Relaxed surfaces of Zr4GeC3 (P63/mmc)

Miller indices refer to the conventional cell with roughly a = 3.3 Å, c = 24.4 Å. A slab's termination, or an adsorbate's site, needn't be the most stable one. Unless it was free, the lattice is the bulk crystal's, which may come from another functional.

A (0001) slab (12 C, 4 Ge and 16 Zr atoms), relaxed in r2SCAN with the first 18 atoms held:
32
Lattice="3.3548 0 0 0 5.8107 0 0 0 37.2225" pbc="T T F"
Zr 0 1.937 12.279
Zr 1.677 4.842 12.279
C 0 0 13.592
C 1.677 2.905 13.592
Zr 1.677 0.968 14.905
Zr 0 3.874 14.905
C 0 1.937 16.361
C 1.677 4.842 16.361
Zr 0 0 17.539
Zr 1.677 2.905 17.539
Ge 1.677 0.968 19.684
Ge 0 3.874 19.684
Zr 0 0 21.829
Zr 1.677 2.905 21.829
C 0 1.937 23.006
C 1.677 4.842 23.006
Zr 1.677 0.968 24.463
Zr 0 3.874 24.463
Ge 1.677 0.13 7.311
Ge 0 1.989 7.435
Zr 1.677 2.851 9.602
Zr 0 0.018 9.698
C 0 3.868 10.777
C 1.677 0.978 10.862
C 0 0 25.772
C 1.677 2.905 25.771
Zr 0 1.937 27.076
Zr 1.677 4.842 27.076
C 1.677 0.968 28.576
C 0 3.874 28.576
Zr 0 0 29.679
Zr 1.677 2.906 29.679

A (10-10) slab (24 C, 8 Ge and 32 Zr atoms), relaxed in r2SCAN with the first 40 atoms held:
64
Lattice="3.3548 0 0 0 24.3676 0 0 0 31.4636" pbc="T T F"
Zr 1.677 1.313 12.342
Zr 1.677 10.871 12.342
C 1.677 14.953 12.342
C 1.677 21.598 12.342
C 0 2.77 13.311
C 0 9.414 13.311
Zr 0 13.497 13.311
Ge 0 18.276 13.311
Zr 0 23.055 13.311
C 1.677 0 14.279
Zr 1.677 3.947 14.279
Zr 1.677 8.237 14.279
C 1.677 12.184 14.279
Zr 1.677 16.131 14.279
Zr 1.677 20.421 14.279
Zr 0 1.313 15.248
Ge 0 6.092 15.248
Zr 0 10.871 15.248
C 0 14.953 15.248
C 0 21.598 15.248
C 1.677 2.77 16.216
C 1.677 9.414 16.216
Zr 1.677 13.497 16.216
Ge 1.677 18.276 16.216
Zr 1.677 23.055 16.216
C 0 0 17.184
Zr 0 3.947 17.184
Zr 0 8.237 17.184
C 0 12.184 17.184
Zr 0 16.131 17.184
Zr 0 20.421 17.184
Zr 1.677 1.313 18.153
Ge 1.677 6.092 18.153
Zr 1.677 10.871 18.153
C 1.677 14.953 18.153
C 1.677 21.598 18.153
C 0 2.77 19.121
C 0 9.414 19.121
Zr 0 13.497 19.121
Zr 0 23.055 19.121
Ge 0 18.276 7.638
Zr 1.677 16.142 8.573
Zr 1.677 20.41 8.573
C 0 14.949 9.439
C 0 21.603 9.439
Ge 1.677 18.276 10.309
Zr 1.677 13.56 10.524
Zr 1.677 22.992 10.524
C 0 0.01 11.352
C 0 12.173 11.352
Zr 0 16.175 11.409
Zr 0 20.377 11.409
Zr 1.677 3.991 20.054
Zr 1.677 8.193 20.054
C 1.677 12.194 20.111
C 1.677 24.357 20.111
Zr 0 1.376 20.94
Zr 0 10.808 20.94
Ge 0 6.092 21.155
C 1.677 2.765 22.025
C 1.677 9.419 22.025
Zr 0 3.958 22.891
Zr 0 8.226 22.891
Ge 1.677 6.092 23.826

A (10-12) slab (24 C, 8 Ge and 32 Zr atoms), relaxed in r2SCAN with the first 42 atoms held:
64
Lattice="3.3548 0 0 0 25.0508 0 0 0 30.9615" pbc="T T F"
Ge 1.677 16.654 11.713
Zr 1.677 9.002 11.879
Zr 0 14.343 12.157
C 0 7.36 12.483
Zr 0 24.082 12.488
C 1.677 12.973 12.826
Zr 1.677 21.303 12.821
Zr 1.677 5.991 13.152
Zr 0 18.516 13.152
Zr 0 11.332 13.43
Ge 0 3.679 13.597
C 1.677 0.223 13.768
C 1.677 9.83 14.068
C 0 22.355 14.068
C 1.677 19.436 14.367
Ge 0 15.98 14.539
Zr 0 8.328 14.705
Zr 0 1.144 14.983
Zr 1.677 13.669 14.983
C 1.677 6.686 15.309
Zr 1.677 23.408 15.314
Zr 0 20.629 15.647
C 0 12.299 15.652
Zr 0 5.317 15.978
Zr 1.677 17.842 15.978
Zr 1.677 10.658 16.256
Ge 1.677 3.005 16.423
C 0 24.6 16.594
C 0 9.156 16.894
C 1.677 21.681 16.894
C 0 18.763 17.193
Ge 1.677 15.306 17.365
Zr 1.677 7.654 17.531
Zr 1.677 0.47 17.809
Zr 0 12.995 17.809
C 0 6.013 18.135
Zr 0 22.734 18.14
C 1.677 11.625 18.478
Zr 1.677 19.955 18.473
Zr 1.677 4.643 18.804
Zr 0 9.984 19.082
Ge 0 2.332 19.249
Zr 0 19.883 7.665
Ge 0 17.323 8.492
C 1.677 20.787 8.685
Zr 1.677 15.097 9.418
C 0 13.724 9.97
Zr 0 21.882 10.123
Zr 1.677 19.086 10.322
Zr 1.677 12.047 10.712
C 0 10.521 11.199
C 1.677 23.031 11.222
C 0 20.113 11.522
C 1.677 23.924 19.439
C 0 21.005 19.74
C 1.677 8.465 19.763
Zr 0 6.939 20.249
Zr 0 24.951 20.64
Zr 1.677 22.154 20.838
C 1.677 5.261 20.991
Zr 0 3.889 21.543
C 0 23.249 22.276
Ge 1.677 1.663 22.469
Zr 1.677 24.153 23.297

A (20-23) slab (48 C, 16 Ge and 64 Zr atoms), relaxed in r2SCAN with the first 80 atoms held:
128
Lattice="3.3548 0 0 1.6774 49.5084 0 0 0 30.5904" pbc="T T F"
Zr 1.677 27.361 11.75
C 3.355 10.971 11.77
C 3.355 32.913 11.759
C 1.677 38.536 11.781
Zr 3.355 44.089 11.79
Ge 1.677 17.138 11.889
C 3.355 1.362 12.019
Zr 3.355 24.597 12.239
Zr 1.677 9.508 12.492
Zr 3.355 14.856 12.465
Zr 1.677 31.584 12.505
Zr 3.355 36.932 12.478
C 3.355 47.974 12.485
Zr 1.677 21.842 12.73
C 1.677 45.077 12.951
Ge 3.355 29.302 13.081
Zr 1.677 2.351 13.18
C 3.355 7.903 13.189
C 1.677 13.526 13.211
Zr 3.355 19.079 13.22
C 1.677 35.469 13.2
Ge 3.355 41.636 13.319
C 1.677 25.861 13.449
Zr 1.677 49.096 13.669
Zr 1.677 6.574 13.935
Zr 3.355 11.922 13.908
C 3.355 22.964 13.915
Zr 3.355 34.006 13.922
Zr 1.677 39.354 13.895
Zr 3.355 46.34 14.16
C 1.677 20.067 14.38
Ge 3.355 4.292 14.511
C 1.677 10.459 14.63
Zr 3.355 26.849 14.61
C 1.677 32.402 14.619
C 3.355 38.025 14.641
Zr 1.677 43.577 14.65
Ge 3.355 16.626 14.749
C 1.677 0.851 14.879
Zr 1.677 24.086 15.099
Zr 1.677 14.344 15.325
Zr 1.677 36.42 15.338
C 1.677 47.462 15.345
Zr 3.355 8.996 15.352
Zr 3.355 31.072 15.365
Zr 3.355 21.331 15.59
C 3.355 44.566 15.81
Ge 1.677 28.79 15.941
Zr 3.355 1.839 16.04
C 1.677 7.392 16.049
C 3.355 13.015 16.071
Zr 1.677 18.567 16.08
C 3.355 34.958 16.06
Ge 1.677 41.125 16.179
C 3.355 25.349 16.309
Zr 3.355 48.584 16.529
Zr 3.355 6.062 16.795
Zr 1.677 11.411 16.768
C 1.677 22.453 16.775
Zr 1.677 33.495 16.782
Zr 3.355 38.843 16.755
Zr 1.677 45.829 17.02
C 3.355 19.556 17.24
Ge 1.677 3.78 17.371
C 3.355 9.948 17.49
Zr 1.677 26.338 17.47
C 3.355 31.89 17.479
C 1.677 37.513 17.501
Zr 3.355 43.066 17.51
Ge 1.677 16.115 17.609
C 3.355 0.339 17.739
Zr 3.355 23.575 17.959
Zr 1.677 8.485 18.212
Zr 3.355 13.833 18.185
Zr 1.677 30.561 18.225
Zr 3.355 35.909 18.198
C 3.355 46.951 18.205
Zr 1.677 20.819 18.45
C 1.677 44.054 18.67
Ge 3.355 28.279 18.801
Zr 3.355 20.086 7.636
Ge 3.355 42.642 7.757
Zr 1.677 40.369 8.29
Ge 3.355 17.592 8.62
C 1.677 21.018 8.609
C 3.355 39.043 8.927
Zr 1.677 44.605 9.016
Zr 1.677 15.44 9.693
Zr 1.677 37.474 9.754
Zr 3.355 22.247 9.994
C 3.355 45.611 10.085
C 3.355 14.093 10.322
Zr 1.677 19.458 10.345
C 3.355 35.986 10.348
Ge 1.677 42.185 10.364
C 1.677 23.318 11.029
C 3.355 26.417 10.952
Zr 1.677 34.525 11.144
Zr 3.355 39.905 11.08
Zr 1.677 12.479 11.162
Zr 1.677 46.833 11.407
C 3.355 20.537 11.49
Zr 1.677 1.35 18.91
C 3.355 6.901 18.933
C 1.677 12.503 18.898
C 1.677 34.471 18.94
C 1.677 24.799 19.206
Zr 1.677 48.119 19.352
Zr 3.355 10.899 19.533
Zr 3.355 32.971 19.522
Zr 1.677 5.532 19.642
C 3.355 21.956 19.683
Zr 3.355 45.329 19.752
C 1.677 9.463 20.337
Zr 3.355 25.892 20.337
C 1.677 31.449 20.35
Ge 3.355 3.22 20.387
Zr 1.677 23.09 20.649
C 3.355 49.292 20.63
Zr 3.355 7.981 20.943
Zr 3.355 30.113 20.976
C 1.677 46.456 21.051
Ge 1.677 27.898 21.434
Zr 3.355 0.84 21.796
C 1.677 6.452 21.78
Zr 3.355 47.536 22.028
Zr 3.355 5.135 22.425
Ge 1.677 2.886 22.877

A (0001) slab (24 C, 8 Ge and 32 Zr atoms), relaxed in r2SCAN:
64
Lattice="5.8107 0 0 0 6.7096 0 0 0 39.3676" pbc="T T F"
Ge 3.757 3.699 7.504
Ge 4.907 1.639 7.601
Zr 5.787 0.08 9.619
Zr 2.955 1.756 9.638
Zr 0.005 3.37 9.633
Zr 2.975 5.048 9.676
C 1.007 5.069 10.717
C 3.904 0.059 10.779
C 0.987 1.717 10.776
C 3.9 3.405 10.859
Zr 1.958 0.052 12.246
Zr 4.867 1.735 12.266
Zr 1.968 3.393 12.268
Zr 4.872 5.078 12.267
C 0.03 0.044 13.566
C 2.93 1.722 13.568
C 0.03 3.403 13.573
C 2.931 5.08 13.564
Zr 3.9 0.048 14.876
Zr 0.995 1.723 14.88
Zr 3.902 3.401 14.886
Zr 0.998 5.079 14.877
C 1.963 0.047 16.34
C 4.868 1.725 16.336
C 1.965 3.401 16.342
C 4.87 5.079 16.337
Zr 0.027 0.046 17.512
Zr 2.933 1.723 17.515
Zr 0.028 3.402 17.514
Zr 2.933 5.08 17.512
Ge 3.901 0.046 19.659
Ge 0.99 1.723 19.657
Ge 3.903 3.404 19.658
Ge 1.003 5.082 19.657
Zr 0.029 0.047 21.802
Zr 2.934 1.726 21.801
Zr 0.028 3.404 21.802
Zr 2.934 5.08 21.803
C 1.964 0.049 22.98
C 4.871 1.725 22.973
C 1.966 3.403 22.978
C 4.87 5.08 22.976
Zr 3.902 0.047 24.435
Zr 0.997 1.725 24.429
Zr 3.904 3.403 24.438
Zr 0.996 5.082 24.439
C 0.025 0.046 25.748
C 2.936 1.727 25.742
C 2.937 5.077 25.749
C 0.026 3.404 25.751
Zr 1.962 0.059 27.049
Zr 4.874 1.717 27.047
Zr 1.968 3.402 27.049
Zr 4.864 5.086 27.069
C 3.893 0.041 28.54
C 0.995 1.729 28.456
C 0.999 5.092 28.537
C 3.912 3.393 28.597
Zr 0.07 3.371 29.64
Zr 0.051 0.08 29.678
Zr 2.91 1.694 29.681
Zr 2.882 5.114 29.697
Ge 2.003 6.673 31.714
Ge 0.854 2.023 31.812
